Relaxed surfaces of MnNi (I41/amd)

Miller indices refer to the conventional cell with roughly a = 3.6 Å, c = 7.2 Å. A slab's termination, or an adsorbate's site, needn't be the most stable one. Unless it was free, the lattice is the bulk crystal's, which may come from another functional.

A (112) slab (10 Mn and 10 Ni atoms), relaxed in r2SCAN:
20
Lattice="4.4766 0 0 0 5.0758 0 0 0 22.6425" pbc="T T F"
Mn 1.449 2.481 7.094
Mn 3.687 3.864 7.094
Ni 1.465 0.021 7.22
Ni 3.703 1.248 7.22
Ni 4.464 2.551 9.21
Ni 2.226 3.793 9.21
Mn 2.238 1.27 9.25
Mn 0 5.075 9.25
Ni 0.799 1.273 11.321
Mn 3.038 2.547 11.321
Mn 0.799 3.798 11.321
Ni 3.038 5.072 11.321
Mn 3.837 1.27 13.392
Ni 1.612 2.551 13.433
Ni 3.85 3.793 13.433
Mn 1.599 5.075 13.392
Ni 0.134 0.021 15.423
Ni 2.372 1.248 15.423
Mn 0.15 2.481 15.548
Mn 2.388 3.864 15.548

A (101) slab (8 Mn and 8 Ni atoms), relaxed in r2SCAN:
16
Lattice="3.5891 0 0 -1.7946 4.1011 0 0 0 26.3823" pbc="T T F"
Mn 1.795 1.667 7.169
Ni 0 3.331 8.027
Ni 0 0.846 8.673
Mn 1.795 2.522 9.582
Mn 1.795 0.087 10.39
Ni 0 1.729 11.163
Ni 1.795 3.394 11.985
Mn 1.795 0.962 12.802
Mn 0 2.616 13.58
Ni 0 0.184 14.397
Ni 1.795 1.849 15.22
Mn 0 3.491 15.992
Mn 0 1.056 16.801
Ni 1.795 2.731 17.71
Ni 1.795 0.246 18.355
Mn 0 1.911 19.214

A (001) slab (6 Mn and 6 Ni atoms), relaxed in r2SCAN:
12
Lattice="3.5891 0 0 0 3.5891 0 0 0 23.4991" pbc="T T F"
Mn 0 1.795 7.021
Ni 1.795 0 7.293
Ni 0 0 8.928
Mn 1.795 1.795 8.996
Mn 1.795 0 10.834
Ni 0 1.795 10.804
Mn 0 0 12.665
Ni 1.795 1.795 12.694
Mn 0 1.795 14.503
Ni 1.795 0 14.571
Ni 0 0 16.206
Mn 1.795 1.795 16.478

A (213) slab (16 Mn and 16 Ni atoms), relaxed in r2SCAN:
32
Lattice="4.4766 0 0 1.4388 7.8955 0 0 0 24.6961" pbc="T T F"
Mn 2.254 1.166 7.212
Ni 4.524 2.439 7.626
Ni 2.273 3.587 7.877
Mn 4.489 4.846 8.075
Mn 2.254 6.191 8.416
Ni 4.494 7.343 8.844
Ni 0.775 0.64 9.124
Mn 3.031 1.889 9.554
Mn 0.794 3.123 9.866
Ni 3.019 4.366 10.135
Ni 5.267 5.57 10.46
Mn 3.038 6.791 10.828
Mn 3.84 0.111 11.183
Ni 1.588 1.339 11.513
Ni 3.826 2.571 11.863
Mn 1.599 3.794 12.195
Mn 3.838 5.005 12.501
Ni 1.61 6.228 12.833
Ni 3.848 7.46 13.183
Mn 0.157 0.792 13.513
Mn 2.399 2.008 13.868
Ni 4.646 3.228 14.236
Ni 2.417 4.433 14.561
Mn 4.642 5.676 14.83
Mn 2.405 6.909 15.142
Ni 3.222 0.263 15.572
Ni 0.942 1.456 15.852
Mn 3.182 2.607 16.28
Mn 0.947 3.953 16.621
Ni 3.163 5.212 16.82
Ni 5.388 6.36 17.07
Mn 3.182 7.633 17.484

A (323) slab (24 Mn and 24 Ni atoms), relaxed in r2SCAN:
48
Lattice="6.7678 0 0 -3.0669 7.6073 0 0 0 25.1215" pbc="T T F"
Ni -1.079 4.784 7.356
Mn 3.32 5.585 7.403
Mn 0.767 6.449 7.596
Ni -1.606 7.191 7.901
Ni 5.818 0.39 8.115
Mn 3.41 1.332 8.245
Mn 0.883 2.06 8.414
Ni 5.281 2.847 8.744
Ni 2.896 3.675 9.001
Mn 0.473 4.478 9.235
Mn -1.985 5.291 9.517
Ni 2.316 6.092 9.651
Ni -0.105 6.945 9.908
Mn 0.524 0.126 10.152
Mn 4.857 0.925 10.372
Ni 2.406 1.746 10.558
Ni -0.007 2.555 10.811
Mn 4.335 3.334 11.076
Mn 1.916 4.153 11.301
Ni -0.519 4.97 11.534
Ni 3.806 5.772 11.752
Mn 1.375 6.575 11.981
Mn -1.053 7.389 12.227
Ni 6.347 0.588 12.449
Ni 3.911 1.383 12.673
Mn 1.476 2.19 12.895
Mn -0.952 3.004 13.14
Ni 3.384 3.806 13.37
Ni 0.942 4.608 13.588
Mn -1.493 5.426 13.821
Mn 2.856 6.244 14.045
Ni 0.43 7.023 14.31
Ni 1.084 0.225 14.564
Mn 5.401 1.046 14.749
Mn 2.965 1.845 14.97
Ni 0.528 2.633 15.214
Ni 4.875 3.486 15.47
Mn 2.408 4.287 15.605
Mn -0.05 5.1 15.887
Ni 4.294 5.903 16.121
Ni 1.91 6.732 16.377
Mn -0.46 7.519 16.707
Mn 0.08 0.639 16.876
Ni 4.44 1.581 17.007
Ni 2.029 2.387 17.221
Mn -0.343 3.129 17.525
Mn 3.871 3.994 17.719
Ni 1.502 4.794 17.766

A (111) slab (36 Mn and 36 Ni atoms, net moment 0.3 μB), relaxed in r2SCAN:
72
Lattice="5.0758 0 0 0 15.5994 0 0 0 25.0791" pbc="T T F"
Mn 2.525 3.589 7.186
Ni 5.067 3.504 7.338
Mn 1.2 1.323 7.704
Ni 3.8 1.427 7.818
Mn 3.823 9.165 7.751
Ni 1.281 9.102 7.9
Mn 0.081 6.888 8.211
Mn 2.593 14.781 8.299
Ni 2.554 7.009 8.377
Ni 5.048 14.84 8.409
Mn 1.202 12.589 8.823
Ni 1.29 4.857 8.933
Mn 3.811 4.862 8.998
Ni 3.815 12.645 8.976
Ni 5.061 10.49 9.477
Mn 0.005 2.682 9.6
Ni 2.525 2.676 9.553
Mn 2.533 10.492 9.551
Ni 1.286 0.498 10.129
Mn 1.264 8.29 10.144
Ni 3.82 8.288 10.103
Mn 3.805 0.517 10.166
Ni 5.074 6.151 10.746
Mn 0.001 13.944 10.733
Ni 2.522 13.922 10.697
Mn 2.533 6.148 10.766
Ni 1.269 11.78 11.311
Mn 3.813 11.786 11.33
Mn 1.272 4.007 11.369
Ni 3.803 3.997 11.373
Ni 2.543 9.617 11.919
Mn 5.073 9.631 11.911
Ni 0.004 1.836 11.957
Mn 2.53 1.842 11.96
Ni 1.264 7.479 12.54
Mn 3.814 7.479 12.54
Mn 1.274 15.278 12.54
Ni 3.799 15.278 12.54
Ni 0.004 13.121 13.122
Mn 2.53 13.115 13.119
Ni 2.543 5.34 13.16
Mn 5.073 5.326 13.169
Mn 3.813 3.171 13.75
Mn 1.272 10.95 13.71
Ni 3.803 10.961 13.706
Ni 1.269 3.177 13.768
Mn 0.001 1.013 14.346
Mn 2.533 8.809 14.313
Ni 5.074 8.807 14.333
Ni 2.522 1.036 14.382
Mn 1.264 6.668 14.936
Mn 3.805 14.44 14.913
Ni 1.286 14.46 14.95
Ni 3.82 6.669 14.976
Mn 2.533 4.465 15.528
Mn 0.005 12.275 15.479
Ni 2.525 12.281 15.526
Ni 5.061 4.467 15.602
Ni 3.815 2.312 16.103
Ni 1.29 10.1 16.146
Mn 3.811 10.095 16.081
Mn 1.202 2.368 16.256
Ni 5.048 0.117 16.67
Ni 2.554 7.948 16.702
Mn 2.593 0.176 16.78
Mn 0.081 8.07 16.868
Ni 1.281 5.855 17.179
Mn 3.823 5.792 17.328
Ni 3.8 13.53 17.262
Mn 1.2 13.634 17.375
Ni 5.067 11.454 17.741
Mn 2.525 11.369 17.893

A (113) slab (24 Mn and 24 Ni atoms), relaxed in r2SCAN:
48
Lattice="5.0758 0 0 2.5379 10.6001 0 0 0 24.4333" pbc="T T F"
Mn 2.515 2.426 7.181
Ni 5.039 2.774 7.312
Mn 1.238 4.804 7.535
Ni 3.793 4.782 7.669
Mn 2.601 6.976 7.99
Ni 5.059 6.941 8.107
Mn 6.294 9.143 8.407
Ni 3.841 9.141 8.536
Mn 5.141 0.736 8.771
Ni 2.549 0.699 8.939
Ni 1.288 2.915 9.349
Mn 3.803 2.916 9.396
Ni 2.52 5.115 9.78
Mn 5.073 5.117 9.811
Mn 3.806 7.317 10.249
Ni 6.356 7.307 10.208
Ni 2.524 9.516 10.624
Mn 5.078 9.501 10.689
Mn 1.264 1.107 11.106
Ni 3.818 1.099 11.1
Mn 2.526 3.307 11.567
Ni 5.078 3.305 11.569
Ni 3.802 5.505 11.995
Mn 6.352 5.5 12.006
Mn 2.531 7.7 12.427
Ni 5.081 7.695 12.438
Ni 3.805 9.895 12.864
Mn 6.356 9.893 12.866
Ni 2.527 1.501 13.333
Mn 5.081 1.493 13.327
Mn 3.805 3.699 13.744
Ni 1.283 3.684 13.809
Ni 2.527 5.893 14.225
Mn 5.077 5.883 14.184
Mn 3.809 8.083 14.622
Ni 6.363 8.085 14.653
Mn 5.08 10.284 15.037
Ni 2.519 10.285 15.085
Ni 3.796 1.9 15.494
Mn 1.204 1.864 15.663
Ni 5.041 4.059 15.897
Mn 2.589 4.057 16.026
Ni 3.824 6.259 16.326
Mn 6.281 6.224 16.443
Ni 5.09 8.418 16.765
Mn 2.569 8.396 16.898
Ni 3.844 10.426 17.121
Mn 3.829 0.174 17.252

A (111) slab (18 Mn and 18 Ni atoms), relaxed in r2SCAN:
36
Lattice="5.0758 0 0 -2.5379 7.7997 0 0 0 24.4792" pbc="T T F"
Mn 2.524 3.57 7.168
Ni -0.008 3.486 7.323
Mn 1.2 1.295 7.692
Ni 3.801 1.41 7.801
Mn 0.069 6.934 8.226
Ni 2.525 7.001 8.388
Ni 1.282 4.853 8.912
Mn -1.266 4.86 8.982
Ni 2.524 2.666 9.529
Mn 0.002 2.67 9.58
Ni 1.287 0.478 10.101
Mn 3.803 0.495 10.135
Ni 0 6.147 10.736
Mn 2.532 6.152 10.757
Ni -1.273 3.987 11.349
Mn 1.273 3.998 11.344
Ni 0.005 1.823 11.932
Mn 2.532 1.831 11.933
Mn -1.264 7.483 12.546
Ni 1.263 7.491 12.547
Mn -0.004 5.316 13.137
Ni 2.542 5.327 13.13
Ni 1.269 3.167 13.743
Mn 3.812 3.162 13.723
Mn 0.003 1.02 14.344
Ni 2.52 1.036 14.377
Ni -1.255 6.649 14.949
Mn 1.268 6.645 14.899
Mn 2.535 4.454 15.498
Ni -0.013 4.46 15.569
Ni 3.82 2.312 16.091
Mn 1.201 2.377 16.253
Ni 0.005 0.105 16.678
Mn 2.606 0.218 16.786
Ni 1.277 5.829 17.156
Mn -1.255 5.746 17.309

A (100) slab (12 Mn and 12 Ni atoms), relaxed in r2SCAN:
24
Lattice="3.5891 0 0 0 7.3752 0 0 0 23.2529" pbc="T T F"
Mn 1.795 1.991 7.109
Mn 0 7.229 7.11
Ni 0 3.785 7.254
Ni 1.795 5.434 7.254
Ni 1.795 0.01 8.846
Ni 0 1.834 8.845
Mn 1.795 3.688 9.015
Mn 0 5.531 9.015
Mn 0 0.018 10.711
Mn 1.795 1.826 10.711
Ni 0 3.673 10.756
Ni 1.795 5.546 10.756
Ni 0 1.859 12.497
Mn 1.795 3.706 12.542
Mn 0 5.513 12.542
Ni 1.795 7.36 12.497
Mn 0 0.001 14.238
Mn 1.795 1.843 14.238
Ni 0 3.697 14.407
Ni 1.795 5.522 14.408
Ni 1.795 0.098 15.999
Ni 0 1.746 15.999
Mn 1.795 3.541 16.142
Mn 0 5.679 16.144

A (116) slab (20 Mn and 20 Ni atoms), relaxed in r2SCAN:
40
Lattice="5.0758 0 0 0 8.4598 0 0 0 24.2365" pbc="T T F"
Mn 2.499 1.45 7.121
Mn 3.846 5.68 7.121
Ni 5.015 1.711 7.338
Ni 1.33 5.941 7.338
Mn 1.204 3.599 8.119
Mn 0.064 7.829 8.119
Ni 3.744 3.501 8.257
Ni 2.6 7.731 8.257
Ni 1.288 1.255 9.332
Ni 5.057 5.484 9.332
Mn 3.806 1.225 9.395
Mn 2.539 5.455 9.395
Ni 2.518 3.192 10.439
Mn 5.072 3.214 10.443
Mn 1.273 7.444 10.443
Ni 3.826 7.422 10.439
Ni 0.006 0.93 11.568
Mn 2.536 0.922 11.576
Ni 1.263 5.16 11.568
Mn 3.808 5.151 11.576
Mn 1.27 2.886 12.66
Ni 3.801 2.877 12.668
Ni 2.544 7.107 12.668
Mn 5.074 7.116 12.66
Ni 1.288 0.615 13.798
Mn 3.811 0.594 13.794
Mn 2.534 4.824 13.794
Ni 5.056 4.845 13.798
Mn 0.001 2.583 14.841
Mn 1.268 6.812 14.841
Ni 2.519 2.553 14.904
Ni 3.826 6.783 14.904
Ni 0.062 0.306 15.979
Ni 1.206 4.536 15.979
Mn 2.602 0.208 16.118
Mn 3.742 4.438 16.118
Ni 3.868 2.097 16.899
Ni 2.477 6.326 16.899
Mn 1.308 2.357 17.116
Mn 5.037 6.587 17.116

A (110) slab (20 Mn and 20 Ni atoms, net moment 0.5 μB), relaxed in r2SCAN:
40
Lattice="5.0758 0 0 0 7.3752 0 0 0 26.9695" pbc="T T F"
Mn 0 0 7.21
Ni 2.538 0 7.326
Mn 1.35 1.994 8.333
Mn 3.726 5.381 8.333
Ni 3.825 1.826 8.452
Ni 1.251 5.549 8.452
Ni 0 0 9.659
Mn 2.538 0 9.688
Mn 0 3.688 9.69
Ni 2.538 3.688 9.663
Ni 1.262 1.848 10.933
Ni 3.814 5.527 10.933
Mn 3.805 1.853 10.963
Mn 1.271 5.522 10.963
Mn 0 0 12.214
Ni 2.538 0 12.207
Ni 0 3.688 12.219
Mn 2.538 3.688 12.22
Mn 1.27 1.844 13.485
Ni 3.808 1.844 13.485
Ni 1.268 5.531 13.485
Mn 3.806 5.531 13.485
Mn 2.538 0 14.75
Ni 0 0 14.751
Mn 0 3.688 14.755
Ni 2.538 3.688 14.763
Ni 1.262 1.84 16.037
Mn 3.805 1.835 16.007
Mn 1.271 5.541 16.007
Ni 3.814 5.536 16.037
Mn 0 0 17.279
Ni 2.538 0 17.307
Ni 0 3.688 17.31
Mn 2.538 3.688 17.281
Ni 3.825 1.861 18.517
Ni 1.251 5.514 18.517
Mn 1.35 1.694 18.637
Mn 3.726 5.682 18.637
Ni 2.538 3.688 19.644
Mn 0 3.688 19.759
